Relaxed surfaces of Cu6NaO8 (Fm-3m)

Miller indices refer to the conventional cell with roughly a = 9.0 Å. A slab's termination, or an adsorbate's site, needn't be the most stable one. Unless it was free, the lattice is the bulk crystal's, which may come from another functional.

A (111) slab (12 Cu, 2 Na and 16 O atoms, net moment 5.2 μB), relaxed in r2SCAN with the first 15 atoms held:
30
Lattice="6.3828 0 0 -3.1914 5.5276 0 0 0 23.732" pbc="T T F"
O 1.913 1.104 6.415
O 4.47 1.104 6.415
O 3.191 3.319 6.415
Na 0 0 6.721
Cu 3.191 0.052 7.065
Cu 1.641 2.738 7.065
Cu 4.742 2.738 7.065
O 0 2.128 7.681
O -1.348 4.464 7.681
O 1.348 4.464 7.681
O 0 0 9.182
Cu 0 1.843 9.521
Cu -1.596 4.606 9.521
Cu 1.596 4.606 9.521
O 0 3.685 9.861
O 0 1.542 11.366
O -1.856 4.757 11.366
O 1.856 4.757 11.366
Cu 1.598 0.923 12.118
Cu 4.785 0.923 12.118
Cu 3.191 3.683 12.118
Na 0 3.685 12.164
O 3.191 0.282 12.865
O 1.84 2.623 12.865
O 4.542 2.623 12.865
Cu 3.191 0.044 14.739
Cu 1.633 2.742 14.739
Cu 4.749 2.742 14.739
O 0 3.685 14.943
O 3.191 1.843 15.268

A (111) slab with F added as an adsorbate (12 Cu, 1 F, 2 Na and 16 O atoms, net moment 4.9 μB), relaxed in r2SCAN with the first 15 atoms held:
31
Lattice="6.3828 0 0 -3.1914 5.5276 0 0 0 23.732" pbc="T T F"
O 1.913 1.104 6.415
O 4.47 1.104 6.415
O 3.191 3.319 6.415
Na 0 0 6.721
Cu 3.191 0.052 7.065
Cu 1.641 2.738 7.065
Cu 4.742 2.738 7.065
O 0 2.128 7.681
O -1.348 4.464 7.681
O 1.348 4.464 7.681
O 0 0 9.182
Cu 0 1.843 9.521
Cu -1.596 4.606 9.521
Cu 1.596 4.606 9.521
O 0 3.685 9.861
O 0.007 1.545 11.362
O 1.857 4.749 11.362
O -1.859 4.758 11.371
Cu 1.59 0.917 12.099
Cu 4.807 0.91 12.139
Cu 3.193 3.692 12.099
Na 0.009 3.68 12.18
O 3.168 0.293 12.8
O 1.872 2.604 12.808
O 4.522 2.638 12.8
F 5.624 0.438 14.234
Cu -1.457 2.57 14.663
Cu 1.76 2.669 14.688
Cu 0.238 5.505 14.663
O 0.139 3.605 14.811
O 3.303 1.778 15.189

A (111) slab with F added as an adsorbate (12 Cu, 1 F, 2 Na and 16 O atoms, net moment 4.9 μB), relaxed in r2SCAN with the first 15 atoms held:
31
Lattice="6.3828 0 0 -3.1914 5.5276 0 0 0 23.732" pbc="T T F"
O 1.913 1.104 6.415
O 4.47 1.104 6.415
O 3.191 3.319 6.415
Na 0 0 6.721
Cu 3.191 0.052 7.065
Cu 1.641 2.738 7.065
Cu 4.742 2.738 7.065
O 0 2.128 7.681
O -1.348 4.464 7.681
O 1.348 4.464 7.681
O 0 0 9.182
Cu 0 1.843 9.521
Cu -1.596 4.606 9.521
Cu 1.596 4.606 9.521
O 0 3.685 9.861
O 1.852 4.754 11.348
O 0.005 1.541 11.372
O -1.854 4.762 11.372
Cu 1.594 0.92 12.094
Cu 4.808 0.905 12.137
Cu 3.188 3.711 12.137
Na 0.017 3.695 12.179
O 3.172 0.311 12.802
O 1.856 2.591 12.802
O 4.549 2.626 12.821
F 2.44 5.094 14.123
Cu 3.413 0.101 14.668
Cu -1.525 2.805 14.677
Cu 1.794 2.905 14.668
O 0.083 3.733 14.832
O 3.313 1.913 15.176
